Relaxed structures: Cmcm BaCu4S3(010) on R3m InSe(0001)

2 cells of BaCu4S3(010) on 6 of InSe(0001), with [100] along [1-210]; the film is strained by +3.6% and +2.4% in the plane and −4.5% along its normal. The learned potential PET-MAD placed the film on the substrate, for up to three pairs of terminations. DFT then relaxed up to 6 Å on each side of the interface, with the rest of the substrate held and the rest of the film rigid, and the same atoms of each slab alone.

The interface (16 Ba, 64 Cu, 36 In, 48 S and 36 Se atoms), relaxed in r2SCAN+rVV10:
200
Lattice="4.022 0 0 0 20.8989 0 0 0 64" pbc="T T F"
Se 0.005 0.006 6.753
Se 2.016 3.489 6.753
Se 0.005 6.972 6.753
Se 2.016 10.455 6.753
Se 0.005 13.938 6.753
Se 2.016 17.422 6.753
In 0.005 2.328 8.027
In 2.016 5.812 8.027
In 0.005 9.295 8.027
In 2.016 12.778 8.027
In 0.005 16.261 8.027
In 2.016 19.744 8.027
In 0 2.322 10.822
In 2.011 5.805 10.822
In 0 9.288 10.822
In 2.011 12.772 10.822
In 0 16.255 10.822
In 2.011 19.738 10.822
Se 0 0 12.093
Se 2.011 3.483 12.093
Se 0 6.966 12.093
Se 2.011 10.45 12.093
Se 0 13.933 12.093
Se 2.011 17.416 12.093
Se 0 2.322 15.197
Se 2.011 5.805 15.197
Se 0 9.288 15.197
Se 2.011 12.772 15.197
Se 0 16.255 15.197
Se 2.011 19.738 15.197
In 2.011 1.161 16.466
In 0 4.644 16.466
In 2.011 8.127 16.466
In 0 11.611 16.466
In 2.011 15.094 16.466
In 0 18.577 16.466
In 2.011 1.161 19.255
In 0 4.644 19.255
In 2.011 8.127 19.255
In 0 11.611 19.255
In 2.011 15.094 19.255
In 0 18.577 19.255
Se 0 2.322 20.525
Se 2.011 5.805 20.525
Se 0 9.288 20.525
Se 2.011 12.772 20.525
Se 0 16.255 20.525
Se 2.011 19.738 20.525
Se 2.011 1.161 23.629
Se 0 4.644 23.629
Se 2.011 8.127 23.629
Se 0 11.611 23.629
Se 2.011 15.094 23.629
Se 0 18.577 23.629
In 2.01 17.415 24.846
In 0 0.009 24.924
In 2.01 3.477 24.904
In 0.001 6.965 24.853
In 2.011 10.456 24.912
In 0.001 13.926 24.898
In 0.004 6.982 27.605
In 2.014 17.388 27.595
In 4.019 0.033 27.749
In 2.011 3.442 27.708
In 2.017 10.534 27.722
In 0.008 13.87 27.692
Se 4.019 4.699 28.944
Se 2.017 8.136 28.885
Se 2.02 15.089 28.912
Se 0 18.513 28.924
Se 2.009 1.16 29.066
Se 0.006 11.615 29.065
Ba 2.17 6.371 31.835
Ba 2.175 16.909 31.837
S 0.153 8.658 32.306
S 0.159 14.625 32.31
S 0.162 4.132 32.427
S 0.168 19.153 32.416
Cu 2.172 3.206 32.905
Cu 2.164 9.579 32.869
Cu 2.17 13.705 32.875
Cu 2.179 20.084 32.886
S 2.168 11.64 33.796
S 2.174 1.19 33.889
Cu 0.159 2.451 34.328
Cu 0.152 10.375 34.314
Cu 0.158 12.895 34.32
Cu 0.165 20.806 34.318
Cu 0.16 7.746 34.396
Cu 0.158 15.532 34.4
Cu 0.172 5.154 34.471
Cu 0.169 18.126 34.462
S 2.173 6.428 35.14
S 2.177 16.861 35.137
Cu 2.177 4.101 35.734
Cu 2.175 8.773 35.674
Cu 2.174 14.513 35.673
Cu 2.177 19.188 35.728
S 0.165 3.298 36.41
S 0.165 9.541 36.411
S 0.165 13.747 36.41
S 0.165 19.991 36.411
Ba 2.176 1.195 37.721
Ba 2.176 11.644 37.721
Ba 0.164 6.421 37.871
Ba 0.164 16.87 37.871
S 2.175 4.316 39.178
S 2.176 8.525 39.183
S 2.175 14.765 39.178
S 2.176 18.974 39.183
Cu 0.164 3.499 39.882
Cu 0.165 9.339 39.885
Cu 0.164 13.949 39.882
Cu 0.165 19.789 39.885
S 0.164 1.195 40.355
S 0.164 11.644 40.355
Cu 2.18 2.442 41.149
Cu 2.172 10.395 41.147
Cu 2.18 12.892 41.149
Cu 2.172 20.845 41.147
Cu 2.173 5.17 41.258
Cu 2.18 7.665 41.256
Cu 2.173 15.619 41.258
Cu 2.18 18.115 41.256
S 0.164 6.419 42.05
S 0.164 16.869 42.05
Cu 0.165 4.11 42.52
Cu 0.165 8.726 42.523
Cu 0.165 14.559 42.52
Cu 0.165 19.176 42.523
S 2.176 3.298 43.224
S 2.176 9.541 43.225
S 2.176 13.747 43.224
S 2.176 19.991 43.225
Ba 0.165 1.195 44.535
Ba 0.165 11.644 44.535
Ba 2.175 6.421 44.685
Ba 2.175 16.87 44.685
S 0.164 4.316 45.992
S 0.165 8.525 45.997
S 0.164 14.765 45.992
S 0.165 18.974 45.997
Cu 2.175 3.499 46.696
Cu 2.176 9.339 46.699
Cu 2.175 13.949 46.696
Cu 2.176 19.789 46.699
S 2.175 1.195 47.169
S 2.175 11.644 47.169
Cu 0.169 2.442 47.963
Cu 0.162 10.395 47.961
Cu 0.169 12.892 47.963
Cu 0.162 20.845 47.961
Cu 0.162 5.17 48.072
Cu 0.169 7.665 48.07
Cu 0.162 15.619 48.072
Cu 0.169 18.115 48.07
S 2.175 6.419 48.864
S 2.175 16.869 48.864
Cu 2.176 4.11 49.334
Cu 2.176 8.726 49.337
Cu 2.176 14.559 49.334
Cu 2.176 19.176 49.337
S 0.165 3.298 50.038
S 0.165 9.541 50.039
S 0.165 13.747 50.038
S 0.165 19.991 50.039
Ba 2.176 1.195 51.349
Ba 2.176 11.644 51.349
Ba 0.164 6.421 51.499
Ba 0.164 16.87 51.499
S 2.175 4.316 52.806
S 2.176 8.525 52.811
S 2.175 14.765 52.806
S 2.176 18.974 52.811
Cu 0.165 3.53 53.529
Cu 0.165 9.306 53.537
Cu 0.165 13.979 53.529
Cu 0.165 19.755 53.537
S 0.158 1.195 54.068
S 0.158 11.644 54.068
Cu 2.18 2.518 54.793
Cu 2.178 10.326 54.794
Cu 2.18 12.968 54.793
Cu 2.178 20.776 54.794
Cu 2.16 5.164 54.895
Cu 2.163 7.678 54.9
Cu 2.16 15.613 54.895
Cu 2.163 18.128 54.9
S 0.153 6.42 55.308
S 0.153 16.869 55.308
Cu 0.154 4.353 56.255
Cu 0.151 8.484 56.26
Cu 0.154 14.803 56.255
Cu 0.151 18.933 56.26
S 2.167 3.452 56.879
S 2.165 9.393 56.883
S 2.167 13.902 56.879
S 2.165 19.842 56.883
Ba 0.156 1.198 57.267
Ba 0.156 11.648 57.267

The strained slab of Cmcm BaCu4S3(010) alone (16 Ba, 64 Cu and 48 S atoms), relaxed in r2SCAN+rVV10:
128
Lattice="4.022 0 0 0 20.8989 0 0 0 38.4" pbc="T T F"
Ba 2.177 6.418 6.523
Ba 2.177 16.867 6.523
S 0.166 4.165 6.915
S 0.166 8.671 6.915
S 0.166 14.615 6.915
S 0.166 19.12 6.915
Cu 2.177 3.25 7.506
Cu 2.176 9.586 7.507
Cu 2.177 13.699 7.506
Cu 2.176 20.035 7.507
S 2.176 1.193 8.432
S 2.176 11.642 8.432
Cu 0.166 2.447 8.924
Cu 0.165 10.391 8.925
Cu 0.166 12.896 8.924
Cu 0.165 20.84 8.925
Cu 0.165 5.096 9.018
Cu 0.169 7.741 9.017
Cu 0.165 15.545 9.018
Cu 0.169 18.191 9.017
S 2.178 6.418 9.709
S 2.178 16.867 9.709
Cu 2.178 4.056 10.265
Cu 2.179 8.777 10.267
Cu 2.178 14.505 10.265
Cu 2.179 19.227 10.267
S 0.167 3.296 11
S 0.168 9.539 11.001
S 0.167 13.745 11
S 0.168 19.989 11.001
Ba 2.178 1.193 12.311
Ba 2.178 11.642 12.311
Ba 0.167 6.419 12.462
Ba 0.167 16.868 12.462
S 2.178 4.313 13.769
S 2.178 8.522 13.773
S 2.178 14.763 13.769
S 2.178 18.972 13.773
Cu 0.167 3.497 14.472
Cu 0.168 9.337 14.475
Cu 0.167 13.947 14.472
Cu 0.168 19.787 14.475
S 0.166 1.193 14.945
S 0.166 11.642 14.945
Cu 2.183 2.44 15.739
Cu 2.175 10.393 15.737
Cu 2.183 12.889 15.739
Cu 2.175 20.842 15.737
Cu 2.175 5.167 15.848
Cu 2.183 7.663 15.846
Cu 2.175 15.617 15.848
Cu 2.183 18.112 15.846
S 0.167 6.417 16.64
S 0.167 16.866 16.64
Cu 0.167 4.108 17.11
Cu 0.168 8.724 17.113
Cu 0.167 14.557 17.11
Cu 0.168 19.173 17.113
S 2.178 3.296 17.814
S 2.178 9.539 17.815
S 2.178 13.745 17.814
S 2.178 19.989 17.815
Ba 0.167 1.193 19.125
Ba 0.167 11.642 19.125
Ba 2.178 6.419 19.276
Ba 2.178 16.868 19.276
S 0.167 4.313 20.583
S 0.167 8.522 20.587
S 0.167 14.763 20.583
S 0.167 18.972 20.587
Cu 2.178 3.497 21.286
Cu 2.179 9.337 21.289
Cu 2.178 13.947 21.286
Cu 2.179 19.787 21.289
S 2.177 1.193 21.759
S 2.177 11.642 21.759
Cu 0.172 2.44 22.553
Cu 0.164 10.393 22.551
Cu 0.172 12.889 22.553
Cu 0.164 20.842 22.551
Cu 0.164 5.167 22.663
Cu 0.172 7.663 22.66
Cu 0.164 15.617 22.663
Cu 0.172 18.112 22.66
S 2.178 6.417 23.454
S 2.178 16.866 23.454
Cu 2.178 4.108 23.924
Cu 2.179 8.724 23.927
Cu 2.178 14.557 23.924
Cu 2.179 19.173 23.927
S 0.167 3.296 24.628
S 0.168 9.539 24.629
S 0.167 13.745 24.628
S 0.168 19.989 24.629
Ba 2.178 1.193 25.939
Ba 2.178 11.642 25.939
Ba 0.167 6.419 26.09
Ba 0.167 16.868 26.09
S 2.178 4.313 27.397
S 2.178 8.522 27.401
S 2.178 14.763 27.397
S 2.178 18.972 27.401
Cu 0.167 3.527 28.119
Cu 0.168 9.303 28.127
Cu 0.167 13.977 28.119
Cu 0.168 19.753 28.127
S 0.16 1.192 28.658
S 0.16 11.642 28.658
Cu 2.183 2.516 29.383
Cu 2.18 10.324 29.384
Cu 2.183 12.965 29.383
Cu 2.18 20.773 29.384
Cu 2.162 5.162 29.485
Cu 2.165 7.676 29.49
Cu 2.162 15.611 29.485
Cu 2.165 18.125 29.49
S 0.155 6.418 29.898
S 0.155 16.867 29.898
Cu 0.157 4.351 30.846
Cu 0.157 14.8 30.846
Cu 0.153 8.482 30.851
Cu 0.153 18.931 30.851
S 2.17 3.45 31.47
S 2.168 9.39 31.473
S 2.17 13.9 31.47
S 2.168 19.84 31.473
Ba 0.159 1.196 31.858
Ba 0.159 11.645 31.858
